Relaxed structures: Hf3Tl on amorphous SiO2

The learned potential PET-MAD made the oxide and the electrode by melting and quenching. DFT then relaxed the atoms toward forces of 0.1 eV/Å.

A periodic stack of oxide and electrode (Hf38O68Si34Tl13), relaxed in r2SCAN:
153
Lattice="10.5 0 0 0 10.5 0 0 0 26.921" pbc="T T T"
O 5.121 4.902 0.268
Si 3.473 8.04 0.357
O 9.277 3.467 0.556
O 6.572 2.81 0.703
Si 5.036 3.334 0.659
Si 0.151 4.338 0.763
Si 5.776 6.226 0.931
O 1.468 3.44 1.056
O 7.156 9.381 1.074
O 4.568 7.255 1.259
O 2.702 9.056 1.327
Si 8.058 2.744 1.375
O 8.43 1.182 1.531
O 2.285 1.099 1.77
O 4.054 3.143 1.942
O 10.39 5.336 2.01
Si 2.486 2.675 2.058
O 6.679 5.801 2.196
Si 7.948 10.276 2.166
Si 2.48 10.159 2.471
O 9.235 9.421 2.597
O 7.889 3.466 2.807
O 1.211 9.705 3.344
O 7.004 0.072 3.441
Si 7.304 4.871 3.378
Si 10.177 5.82 3.541
O 3.716 10.306 3.505
O 2.066 2.998 3.577
O 0.019 7.385 3.634
Si 10.333 8.962 3.677
O 8.624 5.608 3.988
O 6.11 4.527 4.395
O 0.734 5.075 4.509
O 0.009 1.444 4.765
Si 1.982 4.086 4.775
O 3.403 4.822 4.879
Si 6.718 0.015 5.033
Si 3.853 0.007 5.109
O 5.098 6.785 5.108
O 9.829 9.42 5.164
O 5.297 0.765 5.348
Si 4.948 5.166 5.383
O 6.549 8.98 5.514
Si 9.598 0.43 5.683
O 2.56 0.788 5.697
O 8.012 0.712 5.793
O 3.945 9.067 5.823
Si 1.204 1.625 5.911
Si 5.25 8.105 6.022
O 1.583 3.178 6.09
O 0.115 0.824 7.002
Tl 8.346 6.259 7.39
O 5.406 7.707 7.553
Tl 5.17 4.425 7.828
Tl 1.418 8.02 8.39
Hf 7.686 2.961 9.225
Hf 0.132 0.523 9.294
Hf 5.245 7.169 9.44
Tl 0.004 5.7 9.583
Hf 5.563 1.149 9.674
Tl 2.481 2.178 9.727
Tl 8.093 8.566 9.683
Hf 2.843 9.62 10.401
Hf 4.803 4.098 10.537
Hf 9.878 3.176 10.924
Hf 7.583 5.589 10.931
Hf 2.496 6.575 11.097
Hf 8.378 0.525 11.245
Hf 0.193 8.671 11.435
Hf 5.672 9.335 11.641
Hf 6.878 2.798 12.077
Hf 4.195 1.258 12.21
Hf 1.951 3.808 12.33
Hf 5.123 6.376 12.423
Hf 1.148 0.894 12.485
Hf 10.155 5.776 12.705
Hf 7.829 7.939 12.968
Hf 2.991 8.815 13.159
Hf 9.356 2.902 13.857
Hf 4.545 3.537 14.011
Tl 9.443 10.354 14.093
Hf 6.603 0.29 14.201
Hf 2.69 5.961 14.252
Hf 7.278 5.335 14.382
Tl 0.538 8.027 14.609
Hf 5.418 8.008 14.938
Hf 3.701 0.531 14.967
Hf 1.696 2.862 15.059
Hf 10.083 5.387 15.643
Hf 8.197 7.93 15.907
Hf 6.742 2.711 16.091
Hf 1.081 0.159 16.285
Hf 5.018 5.191 16.422
Hf 2.959 8.402 16.548
Tl 9.837 2.799 17.034
Hf 3.767 2.484 17.099
Hf 5.62 10.342 17.1
Tl 8.578 0.073 17.316
Tl 2.178 5.348 17.349
Hf 7.801 5.356 17.454
Hf 0.136 7.747 17.54
Tl 5.86 7.564 18.088
Tl 6.196 3.077 18.924
O 10.476 7.419 19.684
O 0.862 1.918 20.278
O 0.342 4.706 20.435
O 1.657 9.707 20.646
Si 10.36 6.176 20.876
Si 0.616 8.464 20.883
Si 0.269 3.211 21.11
Si 1.548 0.76 21.238
O 9.234 2.899 21.43
O 8.873 6.107 21.508
O 9.765 9.09 21.504
O 2.899 1.513 21.767
O 0.911 7.096 21.776
O 6.686 2.713 22.094
O 3.717 6.831 22.154
O 6.52 7.243 22.247
O 8.379 0.545 22.37
Si 8.194 2.131 22.383
O 0.553 0.586 22.527
O 1.143 3.312 22.482
O 3.565 4.192 22.513
Si 2.679 2.838 22.735
Si 7.823 6.396 22.731
Si 9.706 10.194 22.681
Si 5.065 7.343 22.964
O 7.215 5.044 23.347
Si 3.483 5.627 23.286
Si 6.807 3.517 23.549
O 4.867 8.828 23.546
O 8.197 2.708 23.932
O 8.607 7.168 23.9
O 4.831 6.148 24.102
O 9.7 9.541 24.135
O 3.021 2.338 24.224
O 2.236 5.607 24.318
O 5.535 3.215 24.459
O 4.941 0.611 24.756
Si 9.562 8.085 24.823
Si 4.442 2.118 24.96
O 0.512 7.427 24.959
Si 5.132 9.533 24.977
O 6.657 9.247 25.423
Si 1.444 6.27 25.585
O 4.144 8.924 26.095
O 0.506 5.186 26.341
O 8.925 8.305 26.288
O 4.229 2.444 26.505
O 2.47 6.952 26.628
Si 7.364 8.488 26.666
O 6.743 7.005 26.817

A periodic stack of oxide and electrode (Hf38O68Si34Tl13), relaxed in r2SCAN:
153
Lattice="10.5 0 0 0 10.5 0 0 0 27.8231" pbc="T T T"
O 5.478 1.347 0.174
O 8.573 8.335 0.773
Si 9.994 7.549 0.889
O 3.44 0.125 1.213
Si 7.089 8.798 1.175
O 0.422 8.655 1.57
Si 6.07 1.215 1.671
O 10.223 6.191 1.786
O 6.882 10.322 1.8
O 6.691 2.643 2.224
O 6.687 7.637 2.198
O 1.321 0.328 2.444
O 4.459 4.296 2.544
O 2.312 5.982 2.471
Si 2.931 0.629 2.72
O 4.757 1.507 2.739
Si 0.361 9.635 2.834
Si 0.764 5.594 2.912
Si 5.338 3.061 3.108
O 0.715 3.976 3.075
Si 3.67 5.56 3.263
O 9.389 10.214 3.309
O 2.507 2.082 3.436
O 4.735 6.743 3.516
Si 6.26 7.262 3.68
O 3.459 9.98 3.778
Si 1.134 2.736 4.058
O 0.926 8.84 4.123
O 10.246 1.93 4.344
O 0.353 6.17 4.369
O 7.208 6.16 4.432
O 6.45 8.611 4.565
Si 9.307 0.639 4.673
O 5.59 3.318 4.659
O 3.163 5.154 4.72
O 7.754 1.014 5.093
Si 3.748 9.941 5.374
O 4.885 0.633 5.518
O 1.67 3.167 5.541
Si 0.833 9.252 5.686
O 10.075 10.288 5.852
Si 2.578 4.415 6.018
Si 7.538 6.015 6.042
Si 0.232 6.314 5.979
Si 6.421 0.866 6.084
O 4.484 8.663 6.116
O 2.26 9.967 6.082
Si 6.123 8.617 6.17
Si 5.556 3.606 6.268
O 9.15 5.918 6.322
O 0.507 7.854 6.448
O 6.656 4.757 6.579
O 4.009 3.946 6.743
O 1.447 5.426 6.675
O 6.861 7.317 6.786
O 6.193 2.246 6.928
O 6.701 9.965 6.877
Tl 4.402 8.288 9.874
Tl 2.657 3.914 10.013
Tl 0.814 10.038 10.026
Tl 8.472 1.678 10.249
Tl 10.328 6.886 10.294
Hf 3.709 0.667 10.745
Hf 5.938 3.257 10.909
Tl 6.964 6.649 11.376
Hf 7.927 9.513 11.496
Hf 0.825 2.151 11.753
Hf 8.862 4.396 11.798
Hf 4.221 5.785 11.821
Tl 2.151 7.877 12.201
Hf 3.583 3.002 12.631
Hf 5.835 0.946 12.884
Hf 5.12 8.608 12.926
Hf 1.013 5.071 12.977
Hf 10.494 9.821 13.053
Hf 8.807 1.88 13.348
Hf 9.165 7.116 13.498
Hf 2.862 0.19 13.612
Hf 6.402 4.09 13.648
Tl 7.663 9.62 14.467
Hf 1.071 2.576 14.736
Tl 3.593 5.297 14.773
Hf 8.944 4.572 15.072
Hf 2.117 8.298 15.131
Hf 6.22 6.851 15.214
Tl 4.52 2.087 15.325
Hf 7.546 1.9 15.928
Hf 4.927 9.486 15.871
Hf 10.263 10.344 16.004
Hf 0.871 5.71 16.207
Hf 8.896 7.684 16.601
Hf 2.378 0.502 16.822
Hf 6.099 4.403 16.848
Hf 2.946 3.587 17.428
Hf 0.084 2.729 17.509
Hf 3.805 6.73 17.509
Tl 7.326 10.068 17.826
Hf 1.179 8.259 17.904
Hf 9.024 5.288 18.168
Hf 5.102 1.594 18.252
Hf 6.502 7.196 18.259
Hf 7.744 2.661 18.769
Tl 3.89 9.454 19.108
Hf 1.602 5.447 19.213
Hf 10.113 10.453 19.213
Hf 4.852 4.408 19.462
Hf 2.244 1.754 19.618
Tl 9.9 3.721 20.545
Si 0.617 7.768 20.455
O 8.701 9.985 20.582
O 0.98 0.312 20.796
O 7.099 7.809 20.951
O 9.761 7.746 21.47
Si 8.459 8.704 21.489
O 1.802 8.205 21.615
O 5.599 5.564 21.653
O 3.073 5.934 21.906
Si 6.002 7.171 21.97
O 4.597 7.997 22.015
O 1.902 2.073 22.168
Si 3.041 7.54 22.334
Si 1.185 0.581 22.352
O 3.992 3.548 22.482
Si 4.313 5.119 22.592
O 8.108 9.124 23.039
Si 2.635 3.038 23.239
O 10.396 0.466 23.38
O 6.658 7.086 23.449
O 2.109 10.203 23.421
O 1.727 4.315 23.675
O 2.901 7.555 23.963
O 4.536 5.545 24.128
Si 7.466 8.253 24.24
Si 0.85 10.182 24.51
O 2.952 2.228 24.587
O 0.143 5.936 25.017
Si 3.656 6.594 25.03
O 0.411 8.727 25.041
O 6.404 9.101 25.132
Si 1.342 4.855 25.177
O 8.585 7.596 25.21
Si 10.143 7.388 25.593
O 1.101 0.723 25.742
O 2.588 5.681 25.832
Si 2.002 2.074 25.906
O 1.136 3.466 26.037
O 4.551 7.452 26.046
Si 5.338 8.844 26.33
O 4.261 10.054 26.513
O 3.008 1.855 27.137
O 10.391 7.251 27.181
Si 4.013 0.696 27.649
O 6.144 8.708 27.709
